Relaxed structures from a DFT study of these cases:
- tricarbonyl(trimethylenemethane)ruthenium adsorbed on a full inhibitor layer of trimethoxy(propyl)silane (bound by Si(nPr)(OMe)3 + H* → SiC5H13O2* + CH4O; 1.8 per nm²) on TiN(111), with a full layer of O in the places of the next N, and H on one O in three
- the reaction O-H* + Ru(tmm)(CO)3 → O-Ru(CO)3(tmm·H)* (Ru(tmm)(CO)3 = tricarbonyl(trimethylenemethane)ruthenium) at a full inhibitor layer of trimethoxy(propyl)silane (bound by Si(nPr)(OMe)3 + H* → SiC5H13O2* + CH4O; 1.8 per nm²) on TiN(111), with a full layer of O in the places of the next N, and H on one O in three
- the reaction [C5H13O2Si]* + Ru(tmm)(CO)3 → [C5H13O2Si]Ru(tmm)(CO)2* + CO (Ru(tmm)(CO)3 = tricarbonyl(trimethylenemethane)ruthenium) at a full inhibitor layer of trimethoxy(propyl)silane (bound by Si(nPr)(OMe)3 + H* → SiC5H13O2* + CH4O; 1.8 per nm²) on TiN(111), with a full layer of O in the places of the next N, and H on one O in three
- the reaction Ru(tmm)(CO)3 → Ru(tmm)(CO)2* + CO (Ru(tmm)(CO)3 = tricarbonyl(trimethylenemethane)ruthenium) at a full inhibitor layer of trimethoxy(propyl)silane (bound by Si(nPr)(OMe)3 + H* → SiC5H13O2* + CH4O; 1.8 per nm²) on TiN(111), with a full layer of O in the places of the next N, and H on one O in three
- tricarbonyl(trimethylenemethane)ruthenium adsorbed on a full inhibitor layer of trimethoxy(propyl)silane (bound by Si(nPr)(OMe)3 + H* → SiC5H13O2* + CH4O; 1.8 per nm²), less one molecule per cell, on TiN(111), with a full layer of O in the places of the next N, and H on one O in three
- the reaction O-H* + Ru(tmm)(CO)3 → O-Ru(CO)3(tmm·H)* (Ru(tmm)(CO)3 = tricarbonyl(trimethylenemethane)ruthenium) at a full inhibitor layer of trimethoxy(propyl)silane (bound by Si(nPr)(OMe)3 + H* → SiC5H13O2* + CH4O; 1.8 per nm²), less one molecule per cell, on TiN(111), with a full layer of O in the places of the next N, and H on one O in three
- the reaction [C5H13O2Si]* + Ru(tmm)(CO)3 → [C5H13O2Si]Ru(tmm)(CO)2* + CO (Ru(tmm)(CO)3 = tricarbonyl(trimethylenemethane)ruthenium) at a full inhibitor layer of trimethoxy(propyl)silane (bound by Si(nPr)(OMe)3 + H* → SiC5H13O2* + CH4O; 1.8 per nm²), less one molecule per cell, on TiN(111), with a full layer of O in the places of the next N, and H on one O in three
- the reaction Ru(tmm)(CO)3 → Ru(tmm)(CO)2* + CO (Ru(tmm)(CO)3 = tricarbonyl(trimethylenemethane)ruthenium) at a full inhibitor layer of trimethoxy(propyl)silane (bound by Si(nPr)(OMe)3 + H* → SiC5H13O2* + CH4O; 1.8 per nm²), less one molecule per cell, on TiN(111), with a full layer of O in the places of the next N, and H on one O in three

They can include metastable forms and reference structures, such as a clean host or a free molecule. Learned potentials proposed many of the starting structures, and made any amorphous part.

A slab (C22H49N63O51RuSi3Ti84), relaxed in r2SCAN+rVV10 with the first 84 atoms held:
273
Lattice="13.6884 0 0 -6.8442 11.8545 0 0 0 30" pbc="T T F"
O 4.563 0 6
O 1.629 0.565 6
O 12.385 1.129 6
O 9.452 1.694 6
O 6.518 2.258 6
O 3.585 2.823 6
O 0.652 3.387 6
O -2.281 3.952 6
O 8.474 4.516 6
O 5.541 5.081 6
O 2.607 5.645 6
O -0.326 6.21 6
O -3.259 6.774 6
O 7.496 7.339 6
O 4.563 7.903 6
O 1.63 8.467 6
O -1.304 9.032 6
O -4.237 9.597 6
O 6.518 10.161 6
O 3.585 10.726 6
O 0.652 11.29 6
Ti 9.126 0 6.95
Ti 6.192 0.565 6.95
Ti 3.259 1.129 6.95
Ti 0.326 1.694 6.95
Ti 11.081 2.258 6.95
Ti 8.148 2.823 6.95
Ti 5.215 3.387 6.95
Ti 2.281 3.952 6.95
Ti -0.652 4.516 6.95
Ti 10.103 5.081 6.95
Ti 7.17 5.645 6.95
Ti 4.237 6.21 6.95
Ti 1.304 6.774 6.95
Ti -1.63 7.339 6.95
Ti -4.563 7.903 6.95
Ti 6.192 8.467 6.95
Ti 3.259 9.032 6.95
Ti 0.326 9.597 6.95
Ti -2.607 10.161 6.95
Ti -5.541 10.726 6.95
Ti 5.215 11.29 6.95
N 0 0 8.169
N 10.755 0.565 8.169
N 7.822 1.129 8.169
N 4.889 1.694 8.169
N 1.956 2.258 8.169
N -0.978 2.823 8.169
N 9.777 3.387 8.169
N 6.844 3.952 8.169
N 3.911 4.516 8.169
N 0.978 5.081 8.169
N -1.956 5.645 8.169
N 8.8 6.21 8.169
N 5.866 6.774 8.169
N 2.933 7.339 8.169
N 0 7.903 8.169
N -2.933 8.467 8.169
N 7.822 9.032 8.169
N 4.889 9.597 8.169
N 1.956 10.161 8.169
N -0.978 10.726 8.169
N -3.911 11.29 8.169
Ti 4.563 0 9.389
Ti 1.629 0.565 9.389
Ti 12.385 1.129 9.389
Ti 9.452 1.694 9.389
Ti 6.518 2.258 9.389
Ti 3.585 2.823 9.389
Ti 0.652 3.387 9.389
Ti -2.281 3.952 9.389
Ti 8.474 4.516 9.389
Ti 5.541 5.081 9.389
Ti 2.607 5.645 9.389
Ti -0.326 6.21 9.389
Ti -3.259 6.774 9.389
Ti 7.496 7.339 9.389
Ti 4.563 7.903 9.389
Ti 1.63 8.467 9.389
Ti -1.304 9.032 9.389
Ti -4.237 9.597 9.389
Ti 6.518 10.161 9.389
Ti 3.585 10.726 9.389
Ti 0.652 11.29 9.389
N 6.2 0.565 10.608
N 3.265 1.121 10.617
N 0.321 1.696 10.612
N 11.082 2.254 10.611
N 8.147 2.821 10.614
N 5.215 3.391 10.61
N 2.284 3.946 10.611
N -0.648 4.52 10.606
N 10.107 5.081 10.616
N 7.174 5.65 10.612
N 4.243 6.209 10.615
N 1.31 6.781 10.615
N -1.63 7.341 10.615
N 9.122 7.897 10.617
N 6.198 8.47 10.614
N 3.272 9.03 10.614
N 0.327 9.597 10.608
N -2.607 10.155 10.61
N -5.538 10.724 10.623
N 5.217 11.288 10.613
N 2.282 11.847 10.607
Ti 0.007 0 11.835
Ti 10.742 0.571 11.833
Ti 7.845 1.12 11.833
Ti 4.907 1.689 11.828
Ti 1.956 2.241 11.818
Ti -0.99 2.839 11.833
Ti 9.778 3.387 11.828
Ti 6.854 3.952 11.831
Ti 0.992 5.09 11.823
Ti -1.947 5.64 11.845
Ti 2.942 7.34 11.83
Ti 0.004 7.906 11.829
Ti 7.838 9.023 11.842
Ti 1.96 10.141 11.836
Ti -0.975 10.732 11.832
Ti 3.906 4.52 11.854
Ti 8.802 6.202 11.861
Ti 5.882 6.789 11.853
Ti -2.945 8.472 11.854
Ti 4.908 9.591 11.862
Ti -3.904 11.275 11.854
N 1.628 0.57 13.067
N 12.398 1.119 13.056
N 9.457 1.697 13.068
N 6.512 2.256 13.058
N 3.591 2.832 13.059
N 0.658 3.387 13.061
N -2.272 3.942 13.058
N 8.478 4.523 13.064
N 5.534 5.063 13.056
N 2.615 5.639 13.061
N -0.332 6.203 13.057
N -3.27 6.772 13.064
N 7.5 7.346 13.093
N 4.555 7.897 13.078
N 1.64 8.463 13.067
N -1.287 9.016 13.059
N -4.237 9.604 13.08
N 6.522 10.153 13.076
N 3.606 10.722 13.053
N 0.658 11.308 13.056
N -2.291 11.853 13.062
Ti 3.278 1.202 14.239
Ti 11.121 2.212 14.23
Ti 8.116 2.85 14.178
Ti 10.166 5.071 14.202
Ti 7.099 5.623 14.235
Ti 1.298 6.725 14.176
Ti -4.537 7.946 14.238
Ti 0.345 9.664 14.232
Ti -2.551 10.117 14.239
Ti -5.577 10.75 14.223
Ti 2.331 11.806 14.234
Ti 6.123 0.535 14.257
Ti 0.333 1.695 14.322
Ti 5.213 3.394 14.34
Ti 2.265 3.961 14.303
Ti -0.644 4.514 14.295
Ti 4.274 6.182 14.253
Ti -1.703 7.314 14.268
Ti 6.142 8.435 14.279
Ti 3.274 9.084 14.265
Ti 5.207 11.286 14.316
O -0.004 0.024 15.24
O 1.948 2.259 15.239
O -0.971 2.824 15.244
O 3.908 4.501 15.249
O -0.965 10.721 15.243
O 10.761 0.56 15.266
O 4.908 1.695 15.26
O 6.855 3.936 15.255
O 0.982 5.087 15.266
O -1.943 5.643 15.277
O 5.869 6.758 15.276
O -0.01 7.92 15.331
O -2.919 8.47 15.255
O 4.908 9.602 15.273
O 1.951 10.146 15.257
O 7.83 1.119 15.352
O 8.798 6.169 15.378
O -3.887 11.299 15.382
O 9.77 3.367 15.5
O 2.897 7.33 15.51
O 7.865 9.07 15.572
H 8.066 1.238 16.298
H 8.724 5.844 16.3
H 0.279 7.85 16.279
H -3.807 11.315 16.355
Si 9.693 3.389 17.153
Si 2.762 7.306 17.178
Si 7.897 9.203 17.245
H 5.655 11.647 17.228
H -1.795 4.331 17.26
H 12.016 1.735 17.403
H 7.295 6.881 17.429
H -3.894 7.234 17.357
H 3.181 10.632 17.352
H -0.554 6.216 17.463
O 1.143 7.385 17.548
O 9.024 1.935 17.564
H 0.386 3.08 17.612
O 8.63 4.573 17.598
H 3.075 4.914 17.555
H 4.583 5.768 17.586
H 6.611 4.991 17.69
H 5.923 7.899 17.658
H -2.454 8.186 17.681
H -0.899 9.844 17.732
O 7.374 10.644 17.747
H -0.749 11.667 17.699
O 3.435 8.635 17.817
O -4.208 9.259 17.797
O 3.089 1.855 17.855
H 6.995 3.288 17.877
C 3.548 5.824 17.942
C 11.327 3.701 17.953
H 0.877 5.367 18.046
C 6.969 7.774 17.965
C -3.486 8.027 17.981
H 5.385 10.077 18.001
C 6.01 10.969 17.999
C 7.323 4.296 18.128
C 0.343 6.315 18.078
H 1.771 9.864 18.112
C 2.863 9.906 18.103
C 3.2 0.75 18.158
C 12.118 2.418 18.248
C -1.085 10.787 18.234
C -0.092 2.663 18.501
H 0.425 1.731 18.74
C 8.907 1.476 18.913
H 11.183 4.294 18.863
H 7.922 1.027 19.044
H -3.541 7.737 19.031
Ru -3.194 11.004 19.042
H 5.951 11.457 18.975
H 9.674 0.725 19.107
H 11.677 1.91 19.112
H 0.071 6.559 19.106
H 3.218 10.215 19.089
H 7.351 4.426 19.212
H 0.06 3.353 19.337
C 3.508 5.847 19.476
C 7.041 7.537 19.48
H 9.022 2.295 19.629
C -1.227 10.828 19.647
H 5.445 1.15 19.673
H 6.584 6.565 19.694
H 3.461 3.7 19.768
H 5.081 4.385 19.771
H 2.481 6.001 19.825
H 4.078 6.707 19.841
H 8.083 7.453 19.805
H -1.636 8.713 19.874
H 5.285 8.686 20.015
C 4.05 4.561 20.089
C 5.124 0.232 20.155
H 6.796 9.575 20.203
C 6.333 8.596 20.315
C -1.824 9.698 20.284
C -4.606 11.226 20.266
C 1.263 8.516 20.855
O -5.392 11.47 21.072
H 4.919 0.316 21.216
H 4.036 4.601 21.18
O 1.677 9.477 21.273
H -2.014 9.742 21.349
H 6.362 8.337 21.375

A slab (C21H49N63O50RuSi3Ti84), relaxed in r2SCAN+rVV10 with the first 84 atoms held:
271
Lattice="13.6884 0 0 -6.8442 11.8545 0 0 0 30" pbc="T T F"
O 4.563 0 6
O 1.629 0.565 6
O 12.385 1.129 6
O 9.452 1.694 6
O 6.518 2.258 6
O 3.585 2.823 6
O 0.652 3.387 6
O -2.281 3.952 6
O 8.474 4.516 6
O 5.541 5.081 6
O 2.607 5.645 6
O -0.326 6.21 6
O -3.259 6.774 6
O 7.496 7.339 6
O 4.563 7.903 6
O 1.63 8.467 6
O -1.304 9.032 6
O -4.237 9.597 6
O 6.518 10.161 6
O 3.585 10.726 6
O 0.652 11.29 6
Ti 9.126 0 6.95
Ti 6.192 0.565 6.95
Ti 3.259 1.129 6.95
Ti 0.326 1.694 6.95
Ti 11.081 2.258 6.95
Ti 8.148 2.823 6.95
Ti 5.215 3.387 6.95
Ti 2.281 3.952 6.95
Ti -0.652 4.516 6.95
Ti 10.103 5.081 6.95
Ti 7.17 5.645 6.95
Ti 4.237 6.21 6.95
Ti 1.304 6.774 6.95
Ti -1.63 7.339 6.95
Ti -4.563 7.903 6.95
Ti 6.192 8.467 6.95
Ti 3.259 9.032 6.95
Ti 0.326 9.597 6.95
Ti -2.607 10.161 6.95
Ti -5.541 10.726 6.95
Ti 5.215 11.29 6.95
N 0 0 8.169
N 10.755 0.565 8.169
N 7.822 1.129 8.169
N 4.889 1.694 8.169
N 1.956 2.258 8.169
N -0.978 2.823 8.169
N 9.777 3.387 8.169
N 6.844 3.952 8.169
N 3.911 4.516 8.169
N 0.978 5.081 8.169
N -1.956 5.645 8.169
N 8.8 6.21 8.169
N 5.866 6.774 8.169
N 2.933 7.339 8.169
N 0 7.903 8.169
N -2.933 8.467 8.169
N 7.822 9.032 8.169
N 4.889 9.597 8.169
N 1.956 10.161 8.169
N -0.978 10.726 8.169
N -3.911 11.29 8.169
Ti 4.563 0 9.389
Ti 1.629 0.565 9.389
Ti 12.385 1.129 9.389
Ti 9.452 1.694 9.389
Ti 6.518 2.258 9.389
Ti 3.585 2.823 9.389
Ti 0.652 3.387 9.389
Ti -2.281 3.952 9.389
Ti 8.474 4.516 9.389
Ti 5.541 5.081 9.389
Ti 2.607 5.645 9.389
Ti -0.326 6.21 9.389
Ti -3.259 6.774 9.389
Ti 7.496 7.339 9.389
Ti 4.563 7.903 9.389
Ti 1.63 8.467 9.389
Ti -1.304 9.032 9.389
Ti -4.237 9.597 9.389
Ti 6.518 10.161 9.389
Ti 3.585 10.726 9.389
Ti 0.652 11.29 9.389
N 6.2 0.565 10.608
N 3.265 1.121 10.617
N 0.321 1.697 10.613
N 11.082 2.254 10.612
N 8.148 2.821 10.614
N 5.215 3.391 10.61
N 2.284 3.947 10.611
N -0.649 4.52 10.607
N 10.107 5.081 10.617
N 7.174 5.65 10.612
N 4.243 6.209 10.615
N 1.31 6.78 10.616
N -1.631 7.34 10.616
N 9.123 7.897 10.617
N 6.198 8.471 10.615
N 3.272 9.03 10.614
N 0.327 9.596 10.609
N -2.607 10.154 10.61
N -5.539 10.724 10.623
N 5.217 11.289 10.614
N 2.282 11.847 10.608
Ti 0.007 0 11.834
Ti 10.742 0.571 11.835
Ti 7.844 1.121 11.833
Ti 4.907 1.689 11.827
Ti 1.957 2.241 11.818
Ti -0.991 2.839 11.836
Ti 9.779 3.387 11.83
Ti 6.854 3.952 11.831
Ti 0.991 5.088 11.824
Ti -1.947 5.64 11.848
Ti 2.942 7.341 11.831
Ti 0.003 7.904 11.829
Ti 7.839 9.022 11.842
Ti 1.96 10.141 11.836
Ti -0.975 10.731 11.831
Ti 3.906 4.52 11.853
Ti 8.802 6.202 11.862
Ti 5.882 6.789 11.853
Ti -2.946 8.471 11.856
Ti 4.907 9.591 11.861
Ti -3.903 11.275 11.853
N 1.63 0.571 13.065
N 12.398 1.12 13.058
N 9.458 1.698 13.07
N 6.512 2.255 13.057
N 3.591 2.831 13.058
N 0.658 3.386 13.062
N -2.273 3.942 13.062
N 8.478 4.524 13.065
N 5.534 5.064 13.054
N 2.615 5.639 13.06
N -0.333 6.203 13.059
N -3.272 6.772 13.067
N 7.5 7.347 13.094
N 4.555 7.897 13.078
N 1.64 8.462 13.067
N -1.287 9.014 13.059
N -4.237 9.604 13.079
N 6.522 10.154 13.074
N 3.606 10.722 13.055
N 0.659 11.307 13.054
N -2.29 11.853 13.061
Ti 3.279 1.201 14.24
Ti 11.121 2.213 14.237
Ti 8.116 2.851 14.178
Ti 10.165 5.072 14.207
Ti 7.098 5.623 14.234
Ti 1.297 6.724 14.175
Ti -4.537 7.948 14.243
Ti 0.348 9.663 14.231
Ti -2.553 10.115 14.236
Ti -5.573 10.75 14.218
Ti 2.33 11.805 14.235
Ti 6.124 0.536 14.253
Ti 0.335 1.699 14.319
Ti 5.214 3.393 14.334
Ti 2.265 3.961 14.301
Ti -0.645 4.515 14.296
Ti 4.274 6.181 14.252
Ti -1.705 7.311 14.27
Ti 6.143 8.435 14.277
Ti 3.275 9.085 14.267
Ti 5.206 11.291 14.317
O 0.001 0.02 15.228
O 1.954 2.258 15.238
O 3.909 4.5 15.248
O -0.964 10.72 15.232
O 10.759 0.559 15.267
O 7.828 1.119 15.35
O 4.907 1.694 15.263
O -0.968 2.817 15.252
O 6.854 3.936 15.253
O 0.984 5.087 15.265
O -1.944 5.639 15.282
O 5.869 6.758 15.275
O -0.012 7.92 15.33
O -2.92 8.471 15.261
O 4.911 9.603 15.273
O 1.951 10.145 15.259
O 8.793 6.174 15.381
O -3.882 11.301 15.386
O 9.759 3.375 15.506
O 2.895 7.327 15.508
O 7.856 9.082 15.572
H 8.068 1.248 16.293
H 8.717 5.86 16.305
H 0.266 7.842 16.28
H -3.795 11.307 16.357
Si 9.67 3.405 17.16
H -1.651 3.858 17.158
Si 2.751 7.3 17.174
Si 7.855 9.245 17.243
H 12.884 0.349 17.371
H -0.551 6.15 17.43
H 7.196 6.94 17.442
H 3.093 4.916 17.526
H -4.003 7.216 17.461
O 1.13 7.343 17.544
H 2.996 10.645 17.465
H 5.784 0.11 17.604
O 9.011 1.944 17.56
O 8.603 4.58 17.616
H 6.581 4.997 17.587
H 4.59 5.786 17.596
H 5.844 8.002 17.632
H -1.017 10.134 17.558
H 5.315 10.595 17.557
H -2.529 8.158 17.662
O 7.392 10.713 17.715
O 3.394 8.647 17.802
O -4.26 9.262 17.829
H 6.957 3.309 17.894
C 3.549 5.824 17.935
C 6.099 11.264 17.917
C 11.299 3.764 17.958
H 0.89 5.312 18.005
C 0.343 6.253 18.049
C 6.881 7.849 17.958
C -3.547 8.028 18.025
O 2.421 1.7 18.058
C 7.274 4.333 18.098
C -1.256 11.031 18.118
C 2.77 9.864 18.194
C 2.786 0.648 18.35
H 1.686 9.754 18.268
H 0.187 2.878 18.419
H -2.451 4.746 18.442
H 11.663 1.712 18.511
H 7.839 0.89 18.874
C 8.759 1.476 18.888
C 11.79 2.703 18.954
H 5.961 11.45 18.986
H 0.061 6.474 19.08
H -3.548 7.786 19.088
Ru -3.282 10.973 19.122
H 9.584 0.845 19.217
H 7.256 4.527 19.172
H 3.169 10.146 19.173
C -0.434 2.9 19.318
C 3.483 5.819 19.468
C 6.918 7.649 19.479
C -1.262 10.992 19.541
H 8.64 2.305 19.591
H 5.191 1.277 19.702
H 3.391 3.667 19.703
H 6.472 6.675 19.707
H -1.405 8.837 19.659
H -0.279 3.861 19.815
H 5.025 4.324 19.755
H 2.453 5.983 19.804
H 7.951 7.597 19.838
H 11.176 2.716 19.861
H 4.06 6.661 19.861
H 5.135 8.8 19.88
H -0.075 2.116 19.988
C 3.991 4.509 20.058
H 6.632 9.7 20.131
C 5.01 0.31 20.159
C 6.162 8.724 20.247
C -1.66 9.768 20.153
C -4.54 10.935 20.518
H 3.957 4.517 21.149
H 4.894 0.324 21.237
H -1.751 9.728 21.231
H 6.132 8.5 21.315
O -5.214 11.014 21.45

A slab (C17H37N63O49RuSi2Ti84), relaxed in r2SCAN+rVV10 with the first 84 atoms held:
253
Lattice="13.6884 0 0 -6.8442 11.8545 0 0 0 30" pbc="T T F"
O 4.563 0 6
O 1.629 0.565 6
O 12.385 1.129 6
O 9.452 1.694 6
O 6.518 2.258 6
O 3.585 2.823 6
O 0.652 3.387 6
O -2.281 3.952 6
O 8.474 4.516 6
O 5.541 5.081 6
O 2.607 5.645 6
O -0.326 6.21 6
O -3.259 6.774 6
O 7.496 7.339 6
O 4.563 7.903 6
O 1.63 8.467 6
O -1.304 9.032 6
O -4.237 9.597 6
O 6.518 10.161 6
O 3.585 10.726 6
O 0.652 11.29 6
Ti 9.126 0 6.95
Ti 6.192 0.565 6.95
Ti 3.259 1.129 6.95
Ti 0.326 1.694 6.95
Ti 11.081 2.258 6.95
Ti 8.148 2.823 6.95
Ti 5.215 3.387 6.95
Ti 2.281 3.952 6.95
Ti -0.652 4.516 6.95
Ti 10.103 5.081 6.95
Ti 7.17 5.645 6.95
Ti 4.237 6.21 6.95
Ti 1.304 6.774 6.95
Ti -1.63 7.339 6.95
Ti -4.563 7.903 6.95
Ti 6.192 8.467 6.95
Ti 3.259 9.032 6.95
Ti 0.326 9.597 6.95
Ti -2.607 10.161 6.95
Ti -5.541 10.726 6.95
Ti 5.215 11.29 6.95
N 0 0 8.169
N 10.755 0.565 8.169
N 7.822 1.129 8.169
N 4.889 1.694 8.169
N 1.956 2.258 8.169
N -0.978 2.823 8.169
N 9.777 3.387 8.169
N 6.844 3.952 8.169
N 3.911 4.516 8.169
N 0.978 5.081 8.169
N -1.956 5.645 8.169
N 8.8 6.21 8.169
N 5.866 6.774 8.169
N 2.933 7.339 8.169
N 0 7.903 8.169
N -2.933 8.467 8.169
N 7.822 9.032 8.169
N 4.889 9.597 8.169
N 1.956 10.161 8.169
N -0.978 10.726 8.169
N -3.911 11.29 8.169
Ti 4.563 0 9.389
Ti 1.629 0.565 9.389
Ti 12.385 1.129 9.389
Ti 9.452 1.694 9.389
Ti 6.518 2.258 9.389
Ti 3.585 2.823 9.389
Ti 0.652 3.387 9.389
Ti -2.281 3.952 9.389
Ti 8.474 4.516 9.389
Ti 5.541 5.081 9.389
Ti 2.607 5.645 9.389
Ti -0.326 6.21 9.389
Ti -3.259 6.774 9.389
Ti 7.496 7.339 9.389
Ti 4.563 7.903 9.389
Ti 1.63 8.467 9.389
Ti -1.304 9.032 9.389
Ti -4.237 9.597 9.389
Ti 6.518 10.161 9.389
Ti 3.585 10.726 9.389
Ti 0.652 11.29 9.389
N 6.199 0.564 10.612
N 3.267 1.126 10.617
N 0.324 1.698 10.612
N 11.082 2.254 10.612
N 8.147 2.82 10.617
N 5.216 3.389 10.613
N 2.285 3.948 10.613
N -0.647 4.511 10.608
N 10.108 5.081 10.615
N 7.173 5.649 10.613
N 4.237 6.205 10.611
N 1.303 6.776 10.615
N -1.621 7.338 10.613
N 9.126 7.898 10.61
N 6.192 8.47 10.609
N 3.266 9.03 10.614
N 0.327 9.598 10.61
N -2.606 10.156 10.611
N -5.536 10.729 10.616
N 5.217 11.29 10.615
N 2.28 11.85 10.61
Ti 0.008 -0.001 11.838
Ti 10.742 0.568 11.844
Ti 7.84 1.125 11.841
Ti 4.908 1.689 11.838
Ti 1.958 2.242 11.819
Ti -0.99 2.826 11.849
Ti 9.78 3.385 11.824
Ti 6.856 3.955 11.839
Ti 0.989 5.083 11.826
Ti -1.943 5.643 11.84
Ti 5.861 6.783 11.838
Ti 2.937 7.339 11.826
Ti 0.012 7.91 11.846
Ti -2.929 8.459 11.835
Ti 7.826 9.028 11.831
Ti 4.897 9.595 11.848
Ti 1.957 10.147 11.842
Ti -0.976 10.729 11.842
Ti -3.894 11.287 11.841
Ti 3.907 4.517 11.859
Ti 8.803 6.197 11.855
N 4.554 0 13.068
N 1.632 0.568 13.073
N 12.403 1.133 13.057
N 9.456 1.701 13.075
N 6.514 2.257 13.069
N 3.591 2.828 13.065
N 0.663 3.386 13.069
N -2.27 3.945 13.062
N 8.479 4.521 13.068
N 5.539 5.063 13.058
N 2.615 5.641 13.062
N -0.328 6.198 13.065
N -3.265 6.775 13.057
N 7.508 7.327 13.064
N 4.56 7.898 13.073
N 1.622 8.458 13.063
N -1.287 9.014 13.067
N -4.235 9.609 13.06
N 6.504 10.154 13.066
N 3.602 10.724 13.054
N 0.656 11.305 13.068
Ti 3.272 1.199 14.245
Ti 11.119 2.216 14.243
Ti 8.116 2.859 14.19
Ti 10.167 5.087 14.194
Ti 4.284 6.178 14.245
Ti 1.299 6.715 14.192
Ti 6.252 8.417 14.246
Ti 3.218 9.057 14.19
Ti -2.549 10.115 14.231
Ti -5.612 10.708 14.24
Ti 2.331 11.8 14.243
Ti 6.12 0.532 14.264
Ti 0.341 1.698 14.319
Ti 5.22 3.393 14.335
Ti 2.274 3.951 14.303
Ti -0.646 4.514 14.316
Ti 7.099 5.629 14.256
Ti -1.702 7.309 14.27
Ti -4.554 7.982 14.255
Ti 0.343 9.664 14.253
Ti 5.232 11.364 14.265
O 0.012 0.008 15.268
O 10.744 0.561 15.273
O 4.904 1.695 15.278
O 1.963 2.256 15.273
O -0.97 2.822 15.253
O 6.861 3.946 15.276
O 3.911 4.51 15.257
O 0.981 5.081 15.266
O -1.945 5.633 15.274
O 8.803 6.218 15.335
O 5.862 6.779 15.276
O -2.939 8.469 15.254
O 7.828 9.032 15.256
O 1.966 10.146 15.267
O -0.975 10.719 15.277
O 7.841 1.12 15.366
O -0.001 7.899 15.353
O 4.908 9.594 15.35
O -3.91 11.267 15.368
O 9.768 3.402 15.513
O 2.922 7.356 15.506
H 8.039 1.28 16.309
H 8.881 5.976 16.288
H 0.196 7.827 16.31
H 4.77 9.43 16.306
H -3.871 11.177 16.333
H 11.843 1.229 17.168
Si 9.713 3.437 17.167
Si 2.949 7.476 17.158
H 2.206 4.668 17.316
H 4.607 5.731 17.34
H -1.644 3.812 17.425
H -1.866 11.74 17.447
H 3.557 10.907 17.473
H 6.517 2.114 17.577
O 9.172 4.958 17.554
O 1.366 7.628 17.612
O 3.739 8.852 17.607
H 3.368 0.744 17.672
O 8.574 2.36 17.68
H 4.197 3.255 17.666
H 0.303 2.31 17.757
O -1.926 7.812 17.808
H 2.069 10.071 17.923
C 11.347 3.175 17.984
H 7.031 3.746 17.996
C 3.765 6.033 17.972
O 7.323 9.922 18.038
C 4.119 0.076 18.082
C 11.932 1.763 18.113
C 7.252 2.689 18.145
C 3.151 10.08 18.058
C 2.828 4.836 18.199
C -2.575 8.675 18.185
C -5.277 9.962 18.381
C -0.288 1.797 18.521
C 3.584 3.557 18.519
H 0.109 0.784 18.625
H 2.89 2.744 18.736
H 11.347 1.198 18.847
C 9.183 5.499 18.873
H 8.492 6.342 18.895
H 4.203 6.363 18.921
H 11.27 3.626 18.984
H 2.135 5.066 19.016
C 0.99 7.627 18.988
H 10.185 5.847 19.133
Ru -3.504 10.067 19.132
H 3.404 10.219 19.111
H 7.178 2.427 19.202
H 0.321 6.787 19.177
H 0.469 8.558 19.218
H 4.238 3.682 19.389
H -0.745 10.748 19.394
C 4.269 0.04 19.501
H -0.147 2.323 19.471
H 8.855 4.758 19.608
H 1.863 7.542 19.643
H 2.249 0.745 19.864
C -1.63 10.941 19.99
C 3.054 0.132 20.249
C -3.918 8.923 20.588
H -1.53 10.799 21.059
H 3.093 0.015 21.325
O -4.156 8.248 21.484
